Relaxed surfaces of WHf3C4 (Cmmm)

Miller indices refer to the conventional cell with roughly a = 9.1 Å, b = 6.5 Å, c = 3.2 Å. A slab's termination, or an adsorbate's site, needn't be the most stable one. Unless it was free, the lattice is the bulk crystal's, which may come from another functional.

A (021) slab (20 C, 15 Hf and 5 W atoms), relaxed in r2SCAN:
40
Lattice="6.4377 0 0 0.0175 6.4376 0 0 0 24.2081" pbc="T T F"
C 6.394 3.28 7.548
C 3.298 6.385 7.548
C 6.408 6.39 7.538
Hf 1.632 1.627 7.624
Hf 4.842 1.613 7.61
C 3.284 3.275 7.567
Hf 1.626 4.837 7.61
W 4.833 4.82 7.792
C 1.654 1.65 9.813
C 4.816 1.653 9.798
C 1.666 4.812 9.798
C 4.829 4.816 9.762
Hf 0.04 0.04 9.896
Hf 3.215 0.039 9.876
Hf 0.048 3.215 9.876
W 3.21 3.202 9.901
C 3.221 0.035 12.104
W 1.632 1.628 12.104
Hf 4.851 1.628 12.104
C 0.043 3.221 12.104
C 3.219 3.21 12.051
Hf 1.641 4.847 12.104
Hf 4.86 4.847 12.104
C 0.046 0.046 12.157
Hf 3.217 0.041 14.332
W 0.055 0.054 14.307
Hf 0.05 3.217 14.332
Hf 3.225 3.216 14.313
C 1.61 1.606 14.395
C 4.886 1.603 14.41
C 1.616 4.882 14.41
C 4.891 4.877 14.446
W 4.887 4.873 16.416
Hf 1.633 1.629 16.584
Hf 4.861 1.643 16.598
Hf 1.656 4.856 16.598
C 6.436 6.418 16.641
C 3.312 3.303 16.67
C 6.422 3.309 16.66
C 3.326 6.413 16.66

A (100) slab (12 C, 9 Hf and 3 W atoms), relaxed in r2SCAN with the first 8 atoms held:
24
Lattice="3.217 0 0 0 6.4588 0 0 0 26.4118" pbc="T T F"
Hf 0 0 12.046
C 1.608 1.68 12.046
W 0 3.229 12.046
C 1.608 4.779 12.046
Hf 1.608 1.615 14.319
C 0 3.229 14.272
Hf 1.608 4.844 14.319
C 0 0 14.366
C 1.608 1.513 7.47
C 1.608 4.945 7.47
Hf 0 3.229 7.553
W 0 0 7.717
C 0 0 9.703
C 0 3.229 9.746
Hf 1.608 1.655 9.822
Hf 1.608 4.803 9.822
W 0 0 16.566
C 1.608 1.556 16.606
Hf 0 3.229 16.551
C 1.608 4.902 16.606
C 0 0 18.794
Hf 1.608 1.615 18.788
Hf 1.608 4.844 18.788
C 0 3.229 18.883
